Relaxed surfaces of CoBiTe (P213)

Miller indices refer to the conventional cell with roughly a = 6.3 Å. A slab's termination, or an adsorbate's site, needn't be the most stable one. Unless it was free, the lattice is the bulk crystal's, which may come from another functional.

A (100) slab (8 Bi, 8 Co and 8 Te atoms), relaxed in r2SCAN+rVV10 with the first 8 atoms held:
24
Lattice="6.3492 0 0 0 6.3492 0 0 0 26.386" pbc="T T F"
Te 5.522 0.827 11.287
Bi 4.035 4.035 11.32
Bi 2.314 0.86 12.774
Te 0.827 4.002 12.807
Co 6.294 6.294 13.579
Co 3.12 3.23 13.689
Bi 5.489 2.314 14.494
Te 4.002 5.522 14.462
Bi 5.511 3.098 7.847
Te 4.275 6.25 8.018
Co 3.407 4.104 8.921
Co 6.288 0.949 9.028
Bi 1.079 5.075 9.272
Te 2.171 2.007 9.376
Co 3.341 0.028 10.42
Co 6.335 3.055 10.548
Te 2.387 2.372 15.988
Bi 0.807 5.49 15.955
Co 3.19 0.048 16.734
Co 0.088 3.117 16.833
Te 5.52 0.928 17.717
Bi 4.077 4.117 17.695
Bi 1.968 0.141 18.994
Te 1.038 3.644 19.135

A (210) slab (16 Bi, 16 Co and 16 Te atoms), relaxed in r2SCAN+rVV10:
48
Lattice="6.3492 0 0 0 14.1973 0 0 0 25.7687" pbc="T T F"
Te 4.275 7.358 8.246
Te 5.791 10.851 8.153
Bi 4.815 0.009 8.341
Bi 3.377 3.778 8.293
Te 1.839 13.326 8.55
Co 0.062 8.536 8.699
Te 0.532 2.65 8.882
Bi 1.139 6.121 8.911
Bi 2.458 9.614 8.982
Co 3.742 11.827 8.996
Co 2.717 1.43 9.299
Co 6.221 12.635 10.005
Co 3.405 5.71 10.082
Te 5.664 5.262 11.088
Bi 5.507 8.772 11.081
Te 4.171 1.714 11.217
Co 0.065 2.843 11.361
Bi 4.014 12.404 11.372
Co 3.152 9.911 11.505
Bi 1 0.375 11.574
Te 2.44 7.454 11.708
Bi 2.45 3.974 11.837
Te 0.82 11.058 11.822
Co 0.134 7.001 12.797
Co 3.308 0.098 12.971
Bi 5.624 3.124 13.932
Te 3.994 10.238 13.947
Te 5.615 13.842 14.06
Bi 4.174 6.723 14.194
Co 6.327 11.385 14.264
Co 3.24 4.256 14.408
Bi 0.839 8.892 14.396
Te 0.996 5.385 14.552
Te 2.489 1.837 14.681
Bi 2.332 12.524 14.687
Co 0.231 1.389 15.687
Co 3.046 8.661 15.763
Co 5.892 5.668 16.47
Co 0.568 9.469 16.773
Bi 5.633 11.682 16.787
Bi 4.314 0.977 16.858
Te 3.707 4.449 16.887
Co 3.236 12.76 17.069
Te 5.014 7.97 17.218
Bi 1.64 7.09 17.427
Bi 0.202 3.32 17.476
Te 1.1 13.938 17.523
Te 2.616 10.445 17.616

A (100) slab (8 Bi, 8 Co and 8 Te atoms), relaxed in r2SCAN+rVV10:
24
Lattice="6.3492 0 0 0 6.3492 0 0 0 27.0485" pbc="T T F"
Te 4.407 6.112 7.922
Bi 5.288 2.871 8.061
Co 3.243 4.147 8.931
Te 2.056 2.072 9.255
Bi 0.904 5.228 9.45
Co 3.297 0.026 10.259
Co 6.325 3.026 10.483
Te 5.519 0.781 11.191
Bi 4.046 3.999 11.285
Bi 2.32 0.88 12.588
Te 0.803 4.005 12.69
Co 6.257 6.308 13.457
Co 3.082 3.216 13.591
Te 3.977 5.519 14.359
Bi 5.495 2.295 14.461
Bi 0.871 5.525 15.763
Te 2.344 2.394 15.858
Co 3.15 0.148 16.565
Co 0.123 3.149 16.79
Bi 4.078 4.296 17.599
Te 5.231 1.103 17.793
Co 0.069 5.377 18.117
Bi 2.114 0.304 18.987
Te 1.233 3.412 19.126

A (110) slab (12 Bi, 12 Co and 12 Te atoms), relaxed in r2SCAN+rVV10 with the first 12 atoms held:
36
Lattice="6.3492 0 0 0 8.9792 0 0 0 26.9004" pbc="T T F"
Co 3.23 2.323 11.72
Bi 5.489 5.518 11.72
Te 0.827 7.905 11.72
Co 3.12 6.734 11.797
Te 2.347 4.49 12.794
Te 5.522 2.245 12.89
Co 6.294 0 13.887
Bi 2.314 1.216 13.964
Co 0.055 4.412 13.964
Te 4.002 7.809 13.964
Bi 0.86 6.734 14.993
Bi 4.035 4.49 15.181
Bi 5.029 0.887 7.299
Te 1.203 3.119 7.453
Te 1.697 8.605 7.575
Te 5.698 6.47 8.129
Co 2.911 1.463 8.623
Co 3.745 7.831 8.571
Co 0.069 4.437 9.391
Co 6.23 8.692 9.404
Te 4.149 3.398 9.54
Bi 2.394 5.784 9.511
Bi 0.875 2.087 10.381
Bi 3.991 0.031 10.738
Bi 5.48 1.059 16.11
Te 0.877 3.389 16.155
Co 3.171 6.797 16.244
Co 3.135 2.253 16.258
Te 2.369 0.026 17.351
Te 5.443 6.754 17.446
Co 6.246 4.387 18.145
Co 0.031 0.022 18.287
Bi 2.078 5.774 18.436
Te 3.906 3.311 18.46
Bi 0.46 2.279 19.496
Bi 4.266 0.353 19.69

A (211) slab (16 Bi, 16 Co and 16 Te atoms), relaxed in r2SCAN+rVV10 with the first 20 atoms held:
48
Lattice="8.9792 0 0 0 10.9972 0 0 0 24.6936" pbc="T T F"
Te 5.66 9.642 10.453
Te 4.49 5.976 11.018
Te 2.245 0.4 11.073
Bi 2.245 3.323 11.073
Co 2.245 7.236 11.073
Co 6.657 7.363 11.118
Bi 0 8.668 11.182
Te 5.564 2.311 11.749
Bi 7.763 5.002 11.667
Co 4.49 0.032 12.279
Co 0.078 0.032 12.414
Te 1.17 5.976 13.045
Bi 3.461 8.668 12.963
Te 0 2.311 13.61
Co 6.734 3.571 13.665
Co 2.167 3.697 13.71
Te 6.734 7.731 13.665
Bi 6.734 10.654 13.665
Bi 4.49 5.002 13.774
Bi 3.273 1.336 14.259
Te 8.78 10.144 7.614
Bi 3.44 4.253 7.652
Te 1.103 2.338 7.785
Bi 4.4 1.24 8.407
Te 6.767 4.124 8.449
Bi 7.047 7.199 8.561
Co 6.682 10.929 8.708
Co 1.942 10.992 8.688
Co 0.661 8.245 8.832
Bi 3.23 8.657 8.877
Te 1.213 5.847 9.126
Co 8.954 3.677 9.697
Co 4.589 3.671 9.853
Bi 7.983 1.337 10.397
Te 1.044 9.627 14.196
Co 0.009 7.446 14.801
Co 4.596 7.403 15.079
Bi 7.83 5.23 15.428
Te 5.679 2.297 15.69
Co 2.244 10.644 16.005
Co 3.576 5.163 16.116
Co 6.625 0.006 16.151
Te 1.572 3.898 16.273
Bi 2.185 7.263 16.304
Te 4.536 9.682 16.361
Bi 0.088 0.963 16.481
Bi 8.125 8.978 16.817
Te 5.539 6.23 17.111
